Relaxed structures: P63/mmc Nb2AlC(0001) on P63/mmc AlTi4N3(0001)

1 cell of Nb2AlC(0001) on 1 of AlTi4N3(0001), with [2-1-10] along [11-20]; the film is strained by −3.8% and −3.8% in the plane and +2.7% along its normal. The learned potential PET-MAD placed the film on the substrate, for up to three pairs of terminations. DFT then relaxed up to 6 Å on each side of the interface, with the rest of the substrate held and the rest of the film rigid, and the same atoms of each slab alone.

The interface (3 Al, 2 C, 3 N, 4 Nb and 4 Ti atoms), relaxed in r2SCAN+rVV10:
16
Lattice="2.9785 0 0 -1.4892 2.5794 0 0 0 38.4" pbc="T T F"
Al 1.485 0.855 7.253
Ti 1.485 2.578 9.474
N -0.004 1.719 10.627
Ti 1.482 0.859 11.822
N 2.968 0.001 13.073
Ti -0.006 1.718 14.328
N 1.48 0.86 15.538
Ti 2.962 0.004 16.696
Nb 0.034 1.692 19.15
C 1.512 0.839 20.433
Nb -1.474 2.562 21.734
Al 0.022 1.698 24.024
Nb -1.467 2.559 26.307
C 1.509 0.839 27.605
Nb 0.02 1.696 28.886
Al -1.468 2.555 31.154

The strained slab of P63/mmc Nb2AlC(0001) alone (2 Al, 2 C and 4 Nb atoms), relaxed in r2SCAN+rVV10:
8
Lattice="2.9785 0 0 -1.4892 2.5794 0 0 0 25.6" pbc="T T F"
Nb 0.012 1.697 6.801
C 1.486 0.846 8.057
Nb 1.472 2.574 9.365
Al -0.006 1.707 11.656
Nb 1.484 2.567 13.939
C 1.482 0.847 15.237
Nb -0.007 1.705 16.519
Al 1.483 2.563 18.786

The interface (3 Al, 2 C, 3 N, 4 Nb and 4 Ti atoms), relaxed in r2SCAN+rVV10:
16
Lattice="2.9785 0 0 -1.4892 2.5794 0 0 0 38.4" pbc="T T F"
Ti 1.491 2.573 7.379
N 1.49 0.859 8.512
Ti 0 1.719 9.743
N -1.485 2.578 10.981
Ti 1.494 0.858 12.228
N 0.005 1.718 13.428
Ti -1.484 2.577 14.579
Al 1.489 0.86 16.801
Nb -1.479 2.573 19.084
C -0.001 1.721 20.372
Nb 1.477 0.867 21.66
Al 2.977 0 23.951
Nb 1.488 0.861 26.234
C -0.003 1.72 27.532
Nb 1.487 2.578 28.813
Al 1.488 0.857 31.08

The interface (3 Al, 2 C, 3 N, 4 Nb and 4 Ti atoms), relaxed in r2SCAN+rVV10:
16
Lattice="2.9785 0 0 -1.4892 2.5794 0 0 0 38.4" pbc="T T F"
Al 1.485 0.855 7.414
Ti 1.485 2.578 9.635
N -0.004 1.719 10.788
Ti 1.482 0.859 11.983
N 2.97 0 13.233
Ti -0.01 1.72 14.49
N 1.481 0.859 15.687
Ti 1.482 2.578 16.831
Al -0.004 1.715 19.058
Nb 2.964 0.001 21.339
C 1.486 0.855 22.627
Nb 0.006 1.709 23.914
Al 1.483 2.575 26.209
Nb -0.004 1.713 28.485
C 1.485 0.852 29.855
Nb 1.486 2.575 31.051

The strained slab of P63/mmc Nb2AlC(0001) alone (2 Al, 2 C and 4 Nb atoms), relaxed in r2SCAN+rVV10:
8
Lattice="2.9785 0 0 -1.4892 2.5794 0 0 0 25.6" pbc="T T F"
Al 0.002 1.711 6.792
Nb 2.961 0.001 9.073
C 1.479 0.857 10.363
Nb -0.002 1.712 11.653
Al 1.479 2.576 13.944
Nb -0.008 1.714 16.22
C 1.48 0.852 17.591
Nb 1.482 2.575 18.786
